Relaxed structures from a DFT study of these cases:
- an O vacancy with 2 N in place of 2 O beside it near the interface of amorphous SiO2 on amorphous InGaZnO4
- an O vacancy near the interface of amorphous SiO2 on amorphous InGaZnO4

They can include metastable forms and reference structures, such as a clean host or a free molecule. Learned potentials proposed many of the starting structures, and made any amorphous part.

A periodic cell (Ga20In20N2O147Si35Zn20, charge -1, net moment 1 μB), relaxed in r2SCAN:
244
Lattice="11 0 0 0 11 0 0 0 26.3236" pbc="T T T"
O 6.868 4.457 0.007
O 4.768 10.446 0.04
N 4.503 7.43 0.073
Si 9.331 9.975 0.118
N 7.608 9.581 0.341
O 9.666 0.484 0.427
O 6.786 1.788 0.445
Zn 8.85 2.12 0.599
O 4.655 3.584 0.57
O 1.614 7.502 0.558
Zn 0.398 5.921 0.652
Ga 6.407 0.004 0.785
O 2.135 2.552 0.757
In 5.287 5.671 0.805
O 2.137 10.488 0.836
O 9.479 6.173 1.042
O 10.122 9.004 1.184
In 8.348 7.786 1.686
Ga 0.927 8.732 1.911
Zn 2.927 3.895 2.032
In 1.903 1.026 2.226
O 9.04 3.252 2.158
O 1.02 4.759 2.208
O 6.006 10.766 2.557
O 4.264 5.347 2.665
Zn 4.544 9.389 2.652
Ga 10.669 3.626 2.871
O 2.733 8.485 2.855
O 0.121 7.493 3.149
O 5.995 2.823 3.189
O 0.739 10.278 3.154
O 0.426 2.03 3.336
Zn 7.853 2.474 3.426
O 3.483 10.952 3.39
O 3.113 2.553 3.481
O 8.13 8.539 3.645
Zn 3.672 6.981 3.704
Ga 5.526 4.493 3.778
Zn 0.826 5.891 3.936
Zn 7.385 10.274 3.893
In 5.037 1.188 4.033
O 6.971 5.608 3.958
O 8.533 0.835 4.218
Ga 2.227 9.834 4.173
O 5.132 8.221 4.253
O 10.354 4.52 4.524
In 10.619 0.598 4.644
In 9.944 8.136 4.709
Zn 6.827 7.397 4.851
O 2.452 6.134 4.952
Ga 2.539 2.193 5.198
O 6.182 10.891 5.338
O 1.703 0.563 5.444
In 8.387 4.931 5.374
O 4.752 4.54 5.456
O 7.281 3.145 5.615
O 2.638 9.012 5.731
O 10.462 9.821 5.725
O 8.595 6.952 5.848
O 4.233 1.852 5.938
Zn 5.027 9.299 5.964
O 0.191 7.001 6.097
In 7.903 1.217 6.348
O 10.086 1.848 6.311
O 1.86 3.549 6.315
Zn 10.851 3.639 6.328
Ga 3.164 4.971 6.298
Ga 1.895 7.508 6.503
Ga 5.651 3.507 6.743
O 6.213 7.941 6.952
O 9.437 4.769 7.3
In 2.004 10.48 7.274
O 3.016 6.381 7.457
Ga 9.988 6.631 7.48
O 6.128 1.83 7.627
Zn 10.022 9.82 7.604
O 4.249 10.133 7.582
O 8.145 10.535 7.562
Ga 4.509 0.955 7.669
O 6.581 4.917 7.681
O 4.005 3.894 7.91
Ga 7.509 8.833 7.893
O 1.568 8.61 8.188
O 2.75 1.247 8.257
Zn 10.351 1.647 8.331
O 9.206 8.121 8.289
Ga 2.385 3.03 8.437
Zn 5.658 6.606 8.36
O 8.492 2.224 8.471
O 0.301 10.979 8.454
Ga 7.966 4.03 8.595
O 0.549 3.235 8.762
O 0.346 6.158 8.771
Ga 6.845 1.452 9.4
In 2.274 6.952 9.397
O 4.348 7.617 9.493
Ga 10.766 4.674 9.646
O 6.834 9.05 9.616
O 5.051 0.695 9.701
In 4.76 9.598 9.735
Zn 4.839 4.096 9.828
O 6.624 3.288 9.928
O 8.935 4.891 9.94
Zn 0.913 9.629 9.959
O 3.125 3.042 10.244
O 6.272 6.087 10.435
O 3.467 5.559 10.584
O 2.837 10.107 10.732
O 7.681 0.69 10.865
In 3.139 1.118 10.928
In 8.365 9.619 10.877
O 10.315 10.311 10.858
O 1.379 8 11.089
Ga 7.92 5.844 11.217
O 0.525 4.973 11.316
Ga 4.768 6.727 11.308
O 9.767 2.516 11.416
Zn 2.352 4.265 11.521
O 8.967 7.292 11.661
Ga 10.569 0.891 11.803
In 7.735 2.675 11.786
O 1.269 1.587 11.941
O 4.755 8.494 12.032
O 5.712 2.522 12.347
In 0.134 6.906 12.341
Zn 10.565 3.839 12.601
O 7.618 4.648 12.593
In 2.688 8.938 12.704
O 7.576 9.469 12.808
O 3.602 1.111 13.022
O 4.567 5.717 13.074
O 9.926 0.063 13.4
O 2.185 6.869 13.388
Si 5.101 1.535 13.516
O 2.446 4.169 13.453
Zn 8.511 7.899 13.539
Ga 5.757 9.197 13.502
O 5.927 0.133 13.62
O 10.247 5.5 13.646
Zn 7.907 0.219 13.652
O 10.405 8.396 13.694
O 1.369 10.168 13.754
In 5.953 4.212 13.884
Si 3.112 5.623 13.884
In 1.897 2.023 13.955
O 8.211 2.105 13.996
O 10.856 2.691 14.133
Si 10.832 9.895 14.136
O 6.641 7.753 14.385
O 4.077 9.219 14.489
O 5.087 2.521 14.772
Si 9.459 2.552 14.957
Si 9.759 5.454 15.185
O 8.653 6.649 15.401
O 9.082 4.029 15.524
O 6.354 5.295 15.524
O 3.417 5.643 15.476
Si 6.999 6.727 15.605
O 10.372 10.042 15.702
O 2.128 2.033 15.934
Si 4.058 9.706 16.05
O 0.03 5.683 16.14
O 9.718 1.563 16.206
O 5.376 10.625 16.23
O 2.744 10.528 16.481
O 7.897 10.775 16.452
Si 9.5 0.023 16.642
Si 3.595 5.116 17
O 6.652 7.402 17.029
Si 2.476 1.018 17.105
O 4.415 3.75 17.061
O 4.234 8.482 17.077
Si 6.506 0.199 17.208
O 6.318 1.797 17.389
O 2.1 4.925 17.618
Si 0.596 5.516 17.632
Si 4.966 2.532 17.938
Si 5.259 7.508 17.856
O 3.788 1.424 17.989
O 4.44 6.127 17.951
O 1.263 0.955 18.171
O 9.917 10.794 18.178
O 0.625 7.016 18.253
O 10.61 4.58 18.517
O 6.44 10.527 18.675
Si 10.934 0.734 19.031
O 10.112 2.102 19.299
O 5.739 8.073 19.305
O 5.344 3.087 19.421
O 2.645 8.135 19.595
Si 1.198 7.408 19.698
Si 10.373 3.608 19.79
Si 5.901 9.598 19.872
O 0.322 0.055 20.434
O 0.192 8.425 20.45
O 4.398 9.963 20.377
O 3.142 4.039 20.478
O 1.371 6.062 20.561
O 0.682 3.558 20.724
Si 4.727 3.866 20.681
O 9.139 4.134 20.718
O 5.305 5.375 20.851
Si 3.365 8.832 20.881
Si 1.801 4.624 21.134
O 6.85 9.774 21.157
Si 0.628 9.74 21.306
O 4.062 7.645 21.748
O 2.196 9.587 21.704
O 4.997 3.047 22.044
Si 5.051 6.406 22.076
Si 8.852 3.987 22.308
O 6.51 6.968 22.43
O 7.578 3.04 22.549
O 6.123 0.841 22.702
O 1.943 4.813 22.726
O 10.817 9.824 22.672
Si 6.784 10.368 22.686
O 8.91 8.025 22.891
Si 6.147 2.415 22.982
O 10.194 3.468 23.038
O 8.55 5.417 23.043
O 8.337 10.583 23.134
O 4.425 5.553 23.328
Si 7.86 6.872 23.276
Si 9.459 9.464 23.428
O 6.001 9.395 23.668
Si 2.969 5.109 23.934
O 5.825 2.755 24.533
Si 10.584 3.5 24.62
O 0.754 2.417 24.847
O 2.996 3.735 24.805
O 2.498 6.39 24.804
O 7.541 6.898 24.876
O 9.799 9.411 24.988
O 2.965 0.972 25.123
O 2.882 9.125 25.122
O 10.89 4.989 25.232
O 9.155 3.187 25.357
Si 2.26 2.418 25.462
In 6.071 8.53 25.488
In 8.687 5.26 25.74
Si 2.886 7.624 25.815
Si 3.18 10.54 25.915
Si 5.98 3.074 26.118

A periodic cell (Ga20In20N2O147Si35Zn20), relaxed in r2SCAN:
244
Lattice="11 0 0 0 11 0 0 0 26.3236" pbc="T T T"
O 6.779 4.399 0.019
O 4.804 10.392 0.147
O 6.922 1.667 0.443
O 4.672 3.208 0.447
N 7.67 9.433 0.443
In 4.844 5.302 0.457
Zn 8.96 2.054 0.605
Zn 0.358 5.995 0.615
O 1.635 7.535 0.56
Ga 6.489 10.91 0.836
O 2.103 2.717 0.901
O 2.15 10.544 0.906
O 9.406 6.213 1.019
O 10.298 9.198 1.082
In 8.828 7.928 1.889
Ga 1.032 8.886 1.871
O 9.001 3.206 2.14
In 1.92 1.12 2.292
Zn 2.649 4.046 2.332
O 0.859 4.891 2.268
O 4.208 5.318 2.545
O 6.029 10.791 2.6
Zn 4.542 9.458 2.723
Ga 10.569 3.68 2.919
O 2.682 8.549 2.884
O 10.887 7.63 3.097
O 5.965 2.857 3.159
O 0.739 10.369 3.19
O 3.487 0.013 3.425
O 0.383 2.101 3.354
Zn 7.813 2.483 3.454
O 3.067 2.613 3.572
Zn 3.633 6.99 3.633
Ga 5.49 4.538 3.712
O 8.108 8.587 3.704
O 6.931 5.65 3.952
Zn 0.644 6.034 3.991
Zn 7.348 10.311 3.977
In 5.042 1.244 4.065
O 5.086 8.216 4.228
Ga 2.209 9.924 4.229
O 8.526 0.852 4.267
O 10.239 4.576 4.549
In 10.619 0.659 4.689
In 9.894 8.239 4.85
O 2.386 6.148 4.851
Zn 6.769 7.415 4.878
Ga 2.545 2.235 5.295
O 4.715 4.589 5.406
In 8.275 4.964 5.45
O 6.108 10.901 5.37
O 1.721 0.601 5.477
O 7.228 3.137 5.586
O 2.655 9.045 5.744
O 10.579 9.878 5.805
O 8.55 6.99 5.885
O 4.262 1.929 5.978
Zn 4.96 9.306 5.984
O 0.172 7.004 6.079
Ga 3.122 5.04 6.231
O 10.092 1.893 6.344
O 1.832 3.615 6.335
Zn 10.82 3.696 6.338
In 7.909 1.271 6.406
Ga 1.856 7.578 6.524
Ga 5.575 3.511 6.721
O 6.177 7.958 6.94
O 9.412 4.794 7.309
In 1.984 10.514 7.319
O 2.986 6.426 7.408
Ga 9.973 6.637 7.506
O 8.158 10.508 7.475
O 6.585 4.924 7.619
O 4.21 10.154 7.616
Ga 4.505 0.968 7.717
O 6.122 1.845 7.656
Zn 10.024 9.856 7.683
O 3.999 3.958 7.911
Ga 7.492 8.838 7.884
O 2.736 1.31 8.223
O 1.516 8.628 8.178
Zn 5.633 6.605 8.347
O 9.197 8.137 8.289
Zn 10.354 1.694 8.377
Ga 2.382 3.091 8.449
O 0.302 0.023 8.511
O 8.479 2.238 8.474
Ga 7.927 4.04 8.614
O 0.543 3.271 8.779
O 0.34 6.166 8.763
Ga 6.804 1.481 9.434
In 2.257 6.972 9.391
O 4.326 7.627 9.472
O 6.822 9.085 9.602
O 5.014 0.713 9.719
Ga 10.742 4.697 9.662
Zn 4.822 4.121 9.844
In 4.744 9.605 9.769
O 6.607 3.317 9.937
O 8.911 4.923 9.931
Zn 0.891 9.656 10.012
O 3.118 3.058 10.249
O 6.239 6.088 10.416
O 3.428 5.578 10.575
O 2.811 10.123 10.729
O 7.655 0.699 10.863
In 3.104 1.137 10.948
In 8.33 9.627 10.914
O 10.277 10.327 10.873
O 1.358 8.007 11.086
Ga 7.886 5.85 11.221
O 0.5 4.992 11.324
Ga 4.74 6.731 11.305
O 9.742 2.531 11.416
Zn 2.324 4.275 11.521
O 8.926 7.306 11.661
Ga 10.538 0.905 11.824
In 7.717 2.662 11.829
O 1.239 1.607 11.95
O 4.741 8.507 12.011
O 5.683 2.508 12.34
In 0.111 6.916 12.349
Zn 10.55 3.847 12.611
O 7.579 4.651 12.589
In 2.669 8.938 12.711
O 7.557 9.48 12.845
O 3.57 1.102 13.03
O 4.535 5.717 13.057
O 9.895 0.071 13.414
O 2.416 4.166 13.448
O 2.16 6.87 13.388
Si 5.071 1.528 13.516
Ga 5.734 9.192 13.508
O 5.897 0.13 13.641
O 10.215 5.508 13.649
Zn 8.488 7.891 13.552
O 10.382 8.403 13.688
O 1.345 10.179 13.732
Zn 7.876 0.205 13.765
In 5.914 4.211 13.881
Si 3.084 5.619 13.879
In 1.873 2.021 13.978
O 8.185 2.109 14.011
O 10.83 2.694 14.137
Si 10.814 9.901 14.13
O 6.602 7.724 14.363
O 4.048 9.205 14.474
O 5.048 2.522 14.764
Si 9.438 2.559 14.969
Si 9.735 5.46 15.192
O 8.625 6.654 15.4
O 9.061 4.035 15.534
O 6.339 5.274 15.522
O 3.404 5.617 15.465
Si 6.967 6.714 15.595
O 10.375 10.042 15.701
O 2.065 2.004 15.962
Si 4.021 9.669 16.046
O 0.01 5.684 16.143
O 9.698 1.562 16.212
O 5.359 10.552 16.246
O 7.88 10.764 16.379
O 2.719 10.508 16.471
Si 9.482 0.016 16.625
O 4.408 3.708 17.04
Si 3.576 5.066 16.983
O 6.602 7.394 17.009
O 4.165 8.422 17.047
Si 2.439 0.984 17.123
Si 6.501 0.15 17.193
O 6.292 1.743 17.374
O 2.081 4.846 17.59
Si 0.589 5.467 17.624
Si 5.205 7.47 17.833
Si 4.949 2.493 17.926
O 4.405 6.081 17.94
O 3.759 1.398 17.992
O 1.238 0.879 18.205
O 9.858 10.769 18.166
O 0.658 6.949 18.275
O 10.594 4.533 18.502
O 6.506 10.47 18.661
Si 10.888 0.676 19.039
O 10.091 2.058 19.31
O 5.685 8.038 19.277
O 5.353 3.065 19.397
O 2.668 8.139 19.567
Si 1.269 7.333 19.704
Si 10.368 3.568 19.778
Si 5.906 9.553 19.841
O 4.412 9.991 20.319
O 0.215 10.956 20.438
O 1.554 5.982 20.537
O 0.244 8.304 20.491
O 3.157 3.814 20.603
O 0.681 3.515 20.703
Si 4.761 3.816 20.683
O 9.171 4.114 20.742
O 5.179 5.383 20.79
Si 3.375 8.87 20.839
Si 1.831 4.522 21.149
O 6.825 9.631 21.154
Si 0.624 9.664 21.3
O 4.071 7.703 21.736
O 2.207 9.628 21.658
O 5.215 3.067 22.035
Si 4.998 6.414 22.023
Si 8.918 3.887 22.326
O 6.482 6.894 22.384
O 7.783 2.773 22.53
O 6.133 0.723 22.639
O 10.841 9.679 22.689
Si 6.79 10.248 22.671
O 1.896 4.727 22.756
O 8.907 7.85 22.786
Si 6.296 2.287 22.93
O 10.288 3.5 23.082
O 8.43 5.255 23.085
O 8.357 10.431 23.079
Si 7.819 6.755 23.233
O 4.358 5.586 23.29
Si 9.449 9.28 23.352
O 6.031 9.326 23.726
Si 2.896 5.217 23.91
O 6.008 2.62 24.488
Si 10.653 3.573 24.665
O 2.394 6.567 24.652
O 7.505 6.834 24.84
O 0.874 2.552 24.933
O 9.703 9.118 24.926
O 3.012 3.989 24.997
O 10.879 5.09 25.244
O 2.911 9.214 25.186
O 3.055 1.105 25.314
O 9.23 3.23 25.415
In 6.11 8.415 25.525
Si 2.355 2.576 25.62
In 8.607 5.231 25.751
Si 2.868 7.672 25.767
Si 3.232 10.609 26.005
Si 6.093 2.901 26.075
O 9.588 0.466 26.276
N 4.475 7.276 26.307
Si 9.328 9.921 26.28

A periodic cell (Ga20In20N2O147Si35Zn20, charge +1, net moment 1 μB), relaxed in r2SCAN:
244
Lattice="11 0 0 0 11 0 0 0 26.3236" pbc="T T T"
O 4.514 2.945 0.116
O 4.765 10.309 0.203
In 4.693 5.15 0.346
O 6.882 1.62 0.39
N 7.63 9.412 0.436
O 1.595 7.602 0.517
Zn 8.955 2.019 0.616
Zn 0.274 6.031 0.662
Ga 6.454 10.883 0.861
O 9.286 6.218 1.008
O 2.115 10.609 0.959
O 2.241 2.878 1.085
O 10.25 9.242 1.098
In 8.791 7.938 1.915
Ga 0.99 8.972 1.887
O 8.906 3.169 2.147
In 1.924 1.224 2.337
O 0.708 4.928 2.259
O 4.266 5.337 2.401
O 6.021 10.832 2.625
Zn 2.526 4.247 2.664
Zn 4.527 9.525 2.799
Ga 10.468 3.687 2.913
O 2.646 8.591 2.872
O 5.907 2.888 3.103
O 10.823 7.673 3.083
O 0.704 10.409 3.22
O 0.325 2.128 3.352
O 3.458 0.066 3.451
Zn 7.75 2.485 3.505
Zn 3.567 7.035 3.644
O 3.033 2.668 3.679
Ga 5.489 4.583 3.673
O 8.063 8.612 3.728
O 6.928 5.685 3.959
Zn 0.506 6.057 4.009
Zn 7.304 10.334 4.039
In 5.013 1.304 4.1
O 5.034 8.201 4.214
O 8.497 0.855 4.32
Ga 2.175 9.977 4.253
O 2.387 5.76 4.452
O 10.156 4.567 4.558
In 10.597 0.684 4.708
Zn 6.739 7.432 4.895
In 9.861 8.3 4.855
Ga 2.536 2.251 5.387
O 4.721 4.63 5.383
O 6.01 10.894 5.373
O 1.71 0.619 5.506
O 7.189 3.126 5.547
In 8.213 4.974 5.497
O 2.639 9.047 5.731
O 10.622 9.886 5.836
O 8.579 7.002 5.899
O 4.268 1.975 6.027
O 0.206 6.996 5.998
Zn 4.908 9.305 6.006
Ga 3.068 5.084 6.089
Zn 10.808 3.717 6.328
O 10.107 1.909 6.367
O 1.824 3.649 6.392
In 7.93 1.323 6.452
Ga 1.749 7.723 6.638
Ga 5.532 3.537 6.73
O 6.178 7.967 6.91
O 2.919 6.469 7.249
O 9.422 4.802 7.309
O 8.151 10.505 7.42
In 1.978 10.583 7.361
Ga 9.954 6.649 7.458
O 6.628 4.935 7.568
O 4.167 10.172 7.632
O 6.133 1.864 7.672
Zn 10.012 9.907 7.711
Ga 4.519 0.978 7.752
O 4.03 4.028 7.94
Ga 7.494 8.844 7.872
O 2.745 1.372 8.225
O 1.502 8.688 8.229
Zn 5.651 6.593 8.331
O 9.211 8.157 8.263
Zn 10.378 1.749 8.422
O 0.296 0.062 8.542
O 8.491 2.255 8.479
Ga 2.403 3.163 8.454
Ga 7.926 4.049 8.63
O 0.354 6.201 8.707
O 0.561 3.311 8.813
In 2.262 6.97 9.382
O 4.317 7.616 9.403
Ga 6.793 1.496 9.453
Ga 10.739 4.752 9.642
O 6.822 9.09 9.587
O 5.011 0.711 9.72
In 4.739 9.592 9.78
O 6.62 3.335 9.94
Zn 4.832 4.128 9.869
O 8.91 4.969 9.913
Zn 0.873 9.678 10.059
O 3.132 3.08 10.258
O 6.225 6.082 10.4
O 3.399 5.598 10.573
O 2.805 10.133 10.715
O 7.652 0.702 10.858
In 3.081 1.151 10.938
In 8.313 9.634 10.935
O 10.256 10.344 10.883
O 1.354 8.011 11.073
Ga 7.877 5.856 11.223
O 0.482 5.027 11.312
Ga 4.731 6.721 11.302
O 9.733 2.548 11.412
Zn 2.294 4.278 11.514
O 8.914 7.314 11.664
Ga 10.521 0.923 11.839
O 1.225 1.625 11.94
In 7.718 2.647 11.857
O 4.745 8.511 11.963
O 5.671 2.505 12.316
In 0.111 6.931 12.358
Zn 10.541 3.871 12.607
O 7.577 4.65 12.583
In 2.666 8.946 12.696
O 7.564 9.488 12.87
O 3.553 1.098 13.011
O 4.526 5.709 13.032
O 9.882 0.083 13.425
O 2.399 4.169 13.436
O 2.16 6.879 13.366
Si 5.057 1.519 13.488
Ga 5.734 9.186 13.482
O 5.886 0.126 13.615
Zn 8.491 7.889 13.559
O 10.253 5.521 13.68
O 10.383 8.418 13.689
O 1.342 10.2 13.7
Zn 7.863 0.192 13.857
In 5.901 4.2 13.867
Si 3.073 5.621 13.856
In 1.862 2.018 13.978
O 8.173 2.112 14.023
O 10.818 2.701 14.122
Si 10.819 9.917 14.124
O 6.572 7.685 14.308
O 4.042 9.193 14.431
O 5.032 2.508 14.738
Si 9.434 2.573 14.969
Si 9.735 5.473 15.212
O 3.392 5.625 15.439
O 8.61 6.664 15.375
O 9.057 4.047 15.533
O 6.339 5.251 15.506
Si 6.948 6.699 15.556
O 10.416 10.064 15.703
O 2.005 1.977 15.969
Si 4.011 9.642 16.008
O 9.703 1.583 16.216
O 10.963 5.701 16.224
O 5.374 10.49 16.212
O 7.896 10.773 16.286
O 2.726 10.499 16.433
Si 9.496 0.032 16.605
Si 3.566 5.036 16.94
O 4.405 3.683 16.958
O 6.571 7.393 16.957
O 4.12 8.383 16.995
Si 6.516 0.123 17.131
Si 2.422 0.956 17.116
O 6.283 1.71 17.312
O 2.082 4.773 17.551
Si 0.601 5.41 17.668
Si 5.173 7.443 17.779
Si 4.947 2.48 17.855
O 4.388 6.048 17.906
O 3.752 1.393 17.962
O 1.247 0.793 18.224
O 9.817 10.776 18.154
O 0.728 6.857 18.38
O 10.641 4.452 18.562
O 6.576 10.435 18.593
Si 10.896 0.588 19.062
O 5.665 8.016 19.215
O 5.374 3.103 19.297
O 10.166 1.986 19.429
O 2.742 8.136 19.577
Si 1.418 7.224 19.775
Si 5.953 9.52 19.761
Si 10.464 3.503 19.856
O 4.487 10.026 20.267
O 0.186 10.761 20.41
O 1.861 5.87 20.543
Si 4.882 3.813 20.64
O 0.801 3.47 20.749
O 5.085 5.426 20.708
O 0.389 8.109 20.655
O 3.301 3.587 20.823
Si 3.453 8.916 20.817
O 9.308 4.066 20.867
O 6.899 9.507 21.06
Si 1.988 4.415 21.219
Si 0.692 9.553 21.34
O 2.283 9.658 21.649
O 4.192 7.787 21.73
O 5.666 3.189 21.897
Si 5.056 6.449 21.953
O 6.592 6.795 22.273
O 6.272 0.677 22.398
Si 9.102 3.801 22.45
Si 6.862 10.177 22.544
O 8.091 2.574 22.674
O 10.924 9.577 22.745
Si 6.529 2.2 22.806
O 2 4.688 22.83
O 8.994 7.712 22.816
O 8.415 10.3 23.007
O 10.488 3.53 23.216
O 8.45 5.122 23.206
Si 7.861 6.649 23.218
O 4.427 5.692 23.281
Si 9.506 9.168 23.348
O 6.026 9.341 23.628
Si 2.95 5.393 23.896
O 6.063 2.431 24.34
O 2.38 6.821 24.426
Si 10.882 3.695 24.792
O 7.434 6.78 24.805
O 9.67 9.041 24.942
O 1.207 2.826 25.085
O 3.13 4.418 25.225
O 10.938 5.264 25.242
O 2.822 9.354 25.167
O 3.095 1.164 25.408
In 6.182 8.46 25.422
O 9.466 3.29 25.574
Si 2.7 7.817 25.654
Si 2.707 2.745 25.847
In 8.549 5.171 25.751
Si 6.04 2.749 25.902
N 4.394 7.244 26.063
Si 3.205 10.681 26.065
O 9.499 0.452 26.171
O 6.617 4.286 26.206
Si 9.291 9.903 26.254

A periodic cell (Ga20In20N2O147Si35Zn20, charge +1, net moment 1 μB), relaxed in r2SCAN:
244
Lattice="11 0 0 0 11 0 0 0 26.3236" pbc="T T T"
O 6.792 4.401 0.019
N 4.491 7.28 0
O 4.793 10.383 0.192
O 6.928 1.671 0.447
N 7.685 9.44 0.432
O 4.684 3.221 0.47
In 4.869 5.312 0.469
Zn 8.971 2.055 0.568
Zn 0.371 5.991 0.604
O 1.648 7.525 0.566
Ga 6.496 10.909 0.835
O 2.099 2.699 0.898
O 2.138 10.526 0.913
O 9.42 6.208 1.024
O 10.309 9.192 1.073
In 8.834 7.931 1.875
Ga 1.041 8.89 1.857
O 9.039 3.202 2.113
In 1.919 1.111 2.292
Zn 2.674 4.033 2.305
O 0.883 4.888 2.265
O 4.214 5.322 2.557
O 6.037 10.804 2.606
Zn 4.54 9.469 2.692
Ga 10.596 3.677 2.911
O 2.687 8.55 2.885
O 10.896 7.635 3.096
O 5.986 2.861 3.184
O 0.736 10.371 3.201
O 3.487 0.012 3.434
O 0.415 2.113 3.392
Zn 7.826 2.45 3.368
O 3.093 2.613 3.567
Zn 3.645 6.996 3.631
Ga 5.493 4.542 3.72
O 8.113 8.589 3.696
O 6.933 5.657 3.942
Zn 0.662 6.041 3.966
Zn 7.355 10.314 3.97
In 5.04 1.249 4.067
O 5.091 8.237 4.23
Ga 2.212 9.914 4.224
O 8.524 0.868 4.258
O 10.256 4.574 4.544
In 10.615 0.665 4.698
In 9.896 8.239 4.84
O 2.387 6.174 4.866
Zn 6.774 7.423 4.862
Ga 2.533 2.24 5.276
O 4.715 4.602 5.415
In 8.299 4.957 5.402
O 6.13 10.925 5.383
O 1.709 0.611 5.496
O 7.212 3.169 5.648
O 2.646 9.056 5.753
O 10.532 9.889 5.813
O 8.547 6.981 5.878
O 4.245 1.928 5.989
Zn 4.965 9.32 5.977
O 0.163 7.012 6.085
Ga 3.117 5.044 6.23
O 1.825 3.613 6.339
Zn 10.808 3.696 6.339
In 7.874 1.272 6.394
O 10.056 1.899 6.356
Ga 1.854 7.573 6.509
Ga 5.574 3.527 6.729
O 6.176 7.981 6.948
O 9.382 4.795 7.312
In 1.979 10.518 7.32
O 2.984 6.431 7.414
Ga 9.945 6.647 7.492
O 8.135 10.553 7.545
O 4.212 10.169 7.617
Ga 4.499 0.983 7.71
O 6.108 1.864 7.69
O 6.527 4.923 7.709
Zn 10.005 9.872 7.69
O 3.977 3.959 7.904
Ga 7.48 8.865 7.899
O 1.509 8.635 8.183
O 2.736 1.303 8.289
Zn 5.607 6.63 8.329
O 9.178 8.148 8.289
Zn 10.332 1.696 8.369
Ga 2.362 3.1 8.43
O 0.298 0.034 8.514
O 8.459 2.25 8.53
Ga 7.923 4.051 8.612
O 0.527 3.274 8.773
O 0.314 6.178 8.762
In 2.236 6.976 9.38
Ga 6.805 1.479 9.459
O 4.313 7.645 9.473
O 6.806 9.096 9.623
Ga 10.734 4.702 9.656
O 5.018 0.715 9.755
Zn 4.812 4.154 9.794
In 4.731 9.62 9.759
O 8.9 4.924 9.943
O 6.575 3.301 10.018
Zn 0.866 9.635 9.989
O 3.108 3.082 10.243
O 6.233 6.112 10.429
O 3.422 5.596 10.565
O 2.794 10.109 10.724
In 3.037 1.131 10.834
O 10.241 10.314 10.842
In 8.306 9.61 10.939
O 7.626 0.728 10.951
O 1.353 8.012 11.095
Ga 7.893 5.905 11.19
O 0.502 5.005 11.315
Ga 4.722 6.764 11.275
O 9.775 2.557 11.408
Zn 2.334 4.291 11.517
O 8.922 7.35 11.666
Ga 10.504 0.894 11.772
In 7.77 2.716 11.822
O 1.215 1.567 11.907
O 4.73 8.515 12.03
In 0.113 6.917 12.348
O 5.702 2.61 12.499
Zn 10.609 3.851 12.623
O 7.617 4.701 12.573
In 2.655 8.948 12.709
O 7.532 9.476 12.883
O 3.566 1.11 12.954
O 4.51 5.739 13.045
O 9.891 0.08 13.387
O 2.398 4.155 13.44
O 2.145 6.873 13.406
Si 5.031 1.47 13.492
Ga 5.722 9.151 13.538
O 10.221 5.514 13.646
Zn 8.505 7.901 13.58
O 5.88 0.13 13.678
Zn 7.881 0.217 13.731
O 10.402 8.423 13.68
O 1.35 10.234 13.746
In 5.968 4.396 13.827
In 1.805 1.91 13.924
Si 3.057 5.607 13.879
O 8.177 2.121 13.988
Si 10.812 9.923 14.125
O 10.828 2.686 14.151
O 6.607 7.692 14.394
O 4.035 9.196 14.49
O 5.064 2.612 14.668
Si 9.421 2.561 14.965
Si 9.76 5.457 15.194
O 8.658 6.661 15.416
O 9.054 4.042 15.517
O 3.433 5.586 15.454
O 6.378 5.262 15.563
Si 7.006 6.712 15.641
O 10.362 10.059 15.688
O 2.272 1.924 15.858
O 0.045 5.645 16.134
Si 4.013 9.615 16.078
O 9.656 1.56 16.204
O 5.337 10.526 16.263
O 7.863 10.736 16.388
O 2.709 10.428 16.547
Si 9.461 0.012 16.628
O 4.427 3.643 16.978
Si 3.601 5.021 16.968
O 4.192 8.347 17.04
Si 2.463 0.948 17.107
O 6.642 7.371 17.058
Si 6.489 0.111 17.212
O 6.27 1.709 17.363
O 2.108 4.803 17.576
Si 0.619 5.439 17.622
Si 4.943 2.466 17.945
O 4.452 6.009 17.936
Si 5.227 7.419 17.863
O 3.747 1.375 18.023
O 1.183 0.963 18.088
O 9.854 10.77 18.162
O 0.693 6.927 18.252
O 10.616 4.514 18.497
O 6.491 10.438 18.676
Si 10.893 0.696 19.007
O 10.076 2.056 19.314
O 5.681 8.005 19.304
O 5.345 3.078 19.389
O 2.678 8.101 19.579
Si 1.259 7.325 19.698
Si 10.374 3.562 19.784
Si 5.898 9.524 19.867
O 4.403 9.96 20.335
O 0.231 8.323 20.444
O 0.312 10.971 20.374
O 3.158 3.858 20.577
O 1.494 5.978 20.552
O 0.69 3.493 20.703
Si 4.758 3.824 20.688
O 9.177 4.122 20.736
O 5.217 5.377 20.808
Si 3.37 8.835 20.859
Si 1.821 4.523 21.153
O 6.82 9.621 21.175
Si 0.628 9.671 21.266
O 2.196 9.586 21.672
O 4.065 7.672 21.758
O 5.186 3.05 22.031
Si 5.012 6.399 22.047
Si 8.914 3.893 22.32
O 6.485 6.908 22.41
O 7.761 2.796 22.518
O 6.123 0.729 22.637
O 10.802 9.731 22.627
Si 6.769 10.25 22.689
O 1.908 4.718 22.758
O 8.914 7.863 22.78
Si 6.282 2.292 22.931
O 10.287 3.496 23.067
O 8.443 5.265 23.082
O 8.328 10.434 23.116
Si 7.836 6.764 23.236
O 4.376 5.558 23.306
Si 9.447 9.298 23.341
O 5.989 9.342 23.741
Si 2.909 5.192 23.919
O 6.001 2.623 24.492
Si 10.652 3.565 24.65
O 2.416 6.542 24.67
O 7.53 6.845 24.846
O 0.863 2.534 24.928
O 9.74 9.132 24.91
O 3.014 3.956 24.994
O 10.886 5.077 25.241
O 2.919 9.201 25.192
O 3.051 1.085 25.322
O 9.22 3.23 25.388
In 6.123 8.41 25.524
Si 2.343 2.554 25.613
In 8.621 5.232 25.75
Si 2.882 7.659 25.773
Si 3.229 10.593 26.015
Si 6.096 2.906 26.078
O 9.62 0.465 26.277
Si 9.35 9.922 26.267
